Crystal record: NbVMo2F12 (I4/mmm)

NbVMo2F12 was modelled from VMoF6 (Fm-3m; itself a constructed crystal) by rearranging the V and Mo atoms into a pattern of space group P4/mmm, then replacing 50% of the V by Nb in an ordered pattern.

Method
Structure relaxed by r2SCAN in the program VASP. Relaxed separately: PBEsol (GPAW).

Computing times, on virtual CPUs of a shared AMD EPYC server
Method | k-points | One run
r2SCAN (VASP) | 6×6×6 | not given
PBEsol (GPAW) | 6×6×6 | 10 min on 8 CPUs
MS1 (VASP) | 6×6×6 | not given
HSE06 (VASP) | 3×3×3 | not given
One run is the wall time to compute the 16-atom cell from scratch, at fixed geometry with those k-points, plus any analysis of its bands, orbitals and charges, which differs between methods.

A machine-learned potential finds that this structure, once disturbed, distorts and gains at least 7 meV per atom. r2SCAN tends to overstate a metal's moments. r2SCAN often misses the gap of magnetic compounds like this one. The density of states is a broadened average over interpolated bands, and can be 20% or more from the value at the Fermi level itself. Bulk NbVMo2F12 was computed with parallel spins. At its relaxed geometry under PBEsol, one antiparallel start ends about 110 meV per magnetic atom lower, so the moment, gap and stability given are not the ground state's.

Properties
Property | r2SCAN | PBEsol
Formation energy (eV/atom) | −2.857 | −2.436
Spin moment per atom (μB) | 0.47 | 0.44
Volume per atom (Å³) | 16.83 | 16.32
Density of states within 0.4 eV of E_F (states/eV per atom) | 0.30 | 0.49

It has no band gap in r2SCAN, and the states at the Fermi level are mainly Nb d and V d. The machine-learned potential PET-OMat-S disagrees on the volume per atom, giving 18.03 Å³. PBEsol+DMFT in the program w2dynamics has no result, as its self-consistent loop didn't settle.

Stability
At 0 K, the machine-learned potential PET-OMat-S finds it unstable, with imaginary vibration at the zone centre (down to 45i cm⁻¹).

Structure
The crystal is tetragonal (I4/mmm). Its primitive cell in extended XYZ format, in Å:
16
Lattice="-4.0678 4.0678 -4.069 4.0678 4.0678 -4.069 -4.0678 -4.0678 -4.069" pbc="T T T"
F 2.028 4.068 -4.069
F -2.044 0 -4.069
F -2.066 4.068 -4.069
F -2.061 4.068 -8.138
F -4.087 2.042 -8.138
F -0.019 6.115 -8.138
F -0.019 2.025 -4.069
F -0.019 2.021 -8.138
F -0.019 0 -6.177
F -0.019 0 -1.961
F -4.087 0 -6.104
F -0.019 4.068 -6.104
Nb 4.049 4.068 -4.069
V -0.019 0 -4.069
Mo -0.019 4.068 -4.069
Mo -0.019 4.068 -8.138